Relaxed point defects in CaNbO4 (P-1)

Each is one defect in a periodic cell, named by the atoms that it adds and removes. Nearby atoms may have rearranged, and its site needn't be the most stable one. Unless it was free, the lattice is the bulk crystal's, which may come from another functional.

Ti in place of one Nb atom (Ca12Nb11O48Ti, charge +1), loosely relaxed in r2SCAN:
72
Lattice="-3.4069 7.3231 5.9626 -10.5793 -0.0105 -0.0475 0.0457 -8.7915 5.9323" pbc="T T T"
Nb -1.332 -0.182 0.901
Nb -6.617 -0.119 0.909
O -0.709 -1.18 2.294
O -2.186 1.055 2.293
O -5.885 -0.938 2.371
O -8.011 0.802 2.388
O -7.242 1.707 3.215
O -8.148 2.849 3.461
O -2.433 -4.509 3.646
O -7.642 -4.424 3.582
O -9.253 -2.293 3.612
O -3.975 -2.344 3.662
O -1.797 0.912 3.663
O -3.361 3.098 3.68
Ca -0.994 -6.183 4.527
Ca -6.249 -6.147 4.49
Ca -10.908 -0.803 4.498
Ca -5.564 -0.879 4.627
Ca -10.394 4.633 4.588
Ca -5.071 4.561 4.58
Nb -8.594 -3.288 4.993
Nb -3.294 -3.311 5.058
Nb -2.714 2.092 5.055
Ti -7.959 2.055 5.23
O -9.384 0.772 5.44
O -4.719 -4.661 5.537
O -10.024 -4.648 5.462
O -4.138 0.726 5.506
O -3.556 6.109 5.529
O -7.768 -7.539 5.619
O -8.894 6.133 5.569
O -2.521 -7.542 5.695
O -7.143 -2.18 5.699
O -1.83 -2.192 5.724
O -11.832 3.21 5.675
O -6.549 3.169 5.755
O -6.815 0.683 6.043
O -7.376 -4.709 6.136
O -12.054 0.671 6.148
O -2.051 -4.704 6.215
O -9.145 3.177 6.186
O -6.221 6.049 6.2
O -11.489 6.084 6.244
O -10.449 -7.605 6.291
O -9.781 -2.231 6.339
O -5.184 -7.56 6.389
O -4.492 -2.246 6.384
O -3.885 3.112 6.434
Nb -11.17 -3.591 6.836
Nb -5.929 -3.605 6.85
Nb -10.591 1.79 6.756
Nb -5.327 1.785 6.832
Ca -8.948 -6.071 7.161
Ca -3.612 -6.051 7.342
Ca -8.278 -0.701 7.306
Ca -2.996 -0.7 7.338
Ca -12.995 4.673 7.329
Ca -7.693 4.687 7.362
O -10.399 -4.534 8.242
O -12.14 -2.434 8.21
O -6.857 -2.404 8.234
O -4.777 0.725 8.219
O -9.904 0.858 8.167
O -6.247 2.955 8.244
O -11.389 3.066 8.162
O -5.31 -4.591 8.252
O -13.28 -0.326 9.543
O -11.786 -2.564 9.588
O -6.523 -2.56 9.618
O -8.023 -0.36 9.591
Nb -12.664 -1.318 10.946
Nb -7.382 -1.324 10.996

Ti in place of one Nb atom (Ca12Nb11O48Ti, atomic moments summing to 0.8 μB), loosely relaxed in r2SCAN:
72
Lattice="-3.4069 7.3231 5.9626 -10.5793 -0.0105 -0.0475 0.0457 -8.7915 5.9323" pbc="T T T"
Nb -6.534 -0.245 0.782
Nb -1.297 -0.164 0.901
O -0.676 -1.171 2.288
O -5.971 -1.147 2.267
O -2.206 1.042 2.277
O -7.423 1.106 2.334
O -7.739 -4.485 3.603
O -2.425 -4.459 3.625
O -9.233 -2.256 3.595
O -3.962 -2.272 3.625
O -7.072 0.951 3.619
O -3.34 3.11 3.641
O -1.834 0.893 3.651
O -8.671 3.063 3.704
Ca -6.286 -6.166 4.497
Ca -0.968 -6.138 4.5
Ca -10.935 -0.78 4.511
Ca -10.321 4.519 4.51
Ca -5.618 -0.835 4.561
Ca -5.061 4.556 4.554
Nb -8.621 -3.271 4.987
Nb -3.329 -3.268 5.024
Nb -2.727 2.111 5.05
Ti -8.082 2.202 5.117
O -9.436 0.78 5.443
O -8.821 6.101 5.45
O -10.06 -4.618 5.454
O -4.769 -4.631 5.472
O -4.168 0.74 5.475
O -3.538 6.137 5.499
O -7.734 -7.568 5.725
O -2.447 -7.518 5.665
O -7.147 -2.18 5.671
O -1.87 -2.151 5.704
O -11.828 3.193 5.671
O -6.559 3.187 5.668
O -12.097 0.681 6.129
O -6.824 0.686 6.127
O -7.416 -4.694 6.151
O -2.112 -4.668 6.164
O -11.483 6.045 6.194
O -6.183 6.078 6.176
O -9.794 -2.213 6.329
O -10.382 -7.603 6.368
O -5.097 -7.608 6.367
O -4.504 -2.23 6.372
O -3.909 3.148 6.359
O -9.179 3.166 6.392
Nb -11.231 -3.558 6.79
Nb -5.941 -3.593 6.821
Nb -10.589 1.767 6.783
Nb -5.38 1.776 6.794
Ca -8.941 -6.003 7.35
Ca -3.596 -6.039 7.32
Ca -8.29 -0.658 7.287
Ca -3.016 -0.657 7.345
Ca -12.987 4.639 7.307
Ca -7.647 4.657 7.319
O -10.605 -4.565 8.188
O -5.321 -4.6 8.215
O -12.113 -2.359 8.202
O -6.84 -2.375 8.204
O -9.988 0.769 8.198
O -4.719 0.792 8.209
O -11.508 2.983 8.192
O -6.224 2.999 8.217
O -11.728 -2.508 9.574
O -6.455 -2.512 9.574
O -13.247 -0.29 9.576
O -7.963 -0.29 9.573
Nb -12.637 -1.306 10.962
Nb -7.315 -1.284 10.956

Ti in place of one Nb atom (Ca24Nb23O96Ti, charge -1), relaxed in r2SCAN:
144
Lattice="11.8497 1.9655 6.0158 -1.3161 6.8365 -11.9007 -9.3546 10.7361 -0.0115" pbc="T T T"
O -1.37 11.044 -9.586
O -2.9 13.245 -9.585
O -6.054 16.402 -9.581
O 1.808 7.886 -9.54
O -9.332 15.296 -8.251
O -3.141 7.724 -8.243
O 2.176 7.76 -8.159
O -4.659 9.926 -8.246
O 0.618 9.914 -8.154
O -7.806 13.091 -8.246
O -2.509 13.098 -8.213
O -4.045 15.309 -8.223
Ca -1.644 6.072 -7.338
Ca -6.341 11.399 -7.35
Ca -1.003 11.369 -7.314
Ca 4.188 11.379 -7.289
Ca -5.763 16.807 -7.318
Ca -0.45 16.796 -7.306
Nb -8.704 14.3 -6.854
Nb -4.016 8.936 -6.84
Ti 1.256 8.949 -6.834
Nb 6.538 8.959 -6.797
Nb -3.414 14.31 -6.83
Nb 1.874 14.328 -6.81
O -0.159 7.597 -6.389
O 5.118 7.59 -6.361
O -4.852 12.95 -6.386
O 0.437 12.978 -6.37
O 5.719 12.962 -6.344
O 1.054 18.341 -6.344
O -2.557 10.049 -6.182
O 2.711 10.014 -6.156
O -7.234 15.395 -6.18
O -1.948 15.423 -6.16
O 8.026 10.055 -6.13
O 3.345 15.43 -6.13
O -2.811 7.531 -5.73
O 2.47 7.501 -5.665
O 7.765 7.536 -5.661
O -7.492 12.879 -5.714
O -2.202 12.9 -5.683
O 3.077 12.906 -5.67
O -0.519 4.603 -5.497
O -5.204 9.981 -5.504
O 0.096 9.987 -5.483
O 5.373 9.999 -5.484
O -4.586 15.342 -5.474
O 0.702 15.372 -5.466
Nb -1.282 8.631 -5.076
Nb 3.888 8.63 -5.045
Nb 9.233 8.64 -4.987
Nb -6.022 13.987 -5.036
Nb -0.736 14.005 -5.019
Nb 4.552 13.997 -4.997
Ca 0.97 6.184 -4.552
Ca 1.58 11.489 -4.553
Ca 6.237 6.187 -4.516
Ca -3.688 11.512 -4.54
Ca 6.865 11.523 -4.494
Ca 2.202 16.909 -4.498
O -2.255 9.824 -3.658
O 2.425 4.456 -3.637
O -0.695 7.637 -3.646
O 9.871 7.645 -3.59
O 4.564 7.656 -3.625
O 8.323 9.837 -3.599
O 3.043 9.854 -3.624
O -5.398 12.986 -3.639
O -0.105 13.009 -3.625
O 5.18 13.001 -3.599
O -1.634 15.22 -3.631
O 3.657 15.207 -3.602
O -2.47 4.316 -2.291
O 2.813 4.313 -2.265
O -4.003 6.518 -2.293
O 1.289 6.518 -2.269
O 6.583 6.541 -2.251
O -7.144 9.695 -2.288
O -1.879 9.682 -2.281
O 3.437 9.709 -2.255
O -8.673 11.897 -2.295
O -3.397 11.891 -2.27
O 1.892 11.896 -2.262
O -1.245 15.072 -2.259
Ca -1.012 2.624 -1.388
Ca -5.688 8.004 -1.389
Ca -0.41 7.998 -1.394
Ca 4.881 8.011 -1.375
Ca -5.082 13.364 -1.373
Ca 0.205 13.365 -1.363
Nb -3.374 5.518 -0.897
Nb 1.916 5.522 -0.873
Nb 7.212 5.543 -0.855
Nb -8.042 10.905 -0.891
Nb -2.764 10.878 -0.885
Nb 2.53 10.9 -0.868
O 0.477 4.171 -0.433
O 5.772 4.183 -0.415
O -4.197 9.538 -0.415
O 1.094 9.542 -0.418
O 6.38 9.546 -0.38
O 1.708 14.905 -0.392
O -1.903 6.623 -0.225
O 3.388 6.632 -0.206
O 8.688 6.638 -0.182
O -6.579 12.009 -0.212
O -1.293 11.991 -0.209
O 3.997 12.004 -0.184
O -2.163 4.103 0.247
O 3.129 4.111 0.279
O 8.421 4.116 0.284
O -6.834 9.49 0.251
O -1.543 9.47 0.261
O 3.74 9.485 0.288
O -4.543 6.558 0.45
O 0.141 1.2 0.467
O 0.748 6.565 0.477
O 6.043 6.58 0.49
O -3.927 11.937 0.473
O 1.357 11.941 0.484
Nb -0.687 5.203 0.921
Nb 4.604 5.22 0.936
Nb -5.368 10.599 0.949
Nb -0.077 10.581 0.931
Nb 9.892 5.217 0.961
Nb 5.213 10.586 0.958
Ca 6.924 2.742 1.439
Ca -3.047 8.105 1.415
Ca 2.244 8.112 1.43
Ca 7.551 8.135 1.449
Ca 1.658 2.729 1.503
Ca 2.856 13.481 1.456
O 5.239 4.225 2.329
O 3.708 6.43 2.328
O 0.554 9.582 2.328
O -0.97 11.787 2.324
O 10.518 4.219 2.361
O 8.995 6.426 2.353
O 5.845 9.595 2.36
O 4.317 11.799 2.355
O 7.238 3.111 3.693
O 4.094 6.287 3.701
O 2.566 8.493 3.693
O -0.585 11.646 3.697
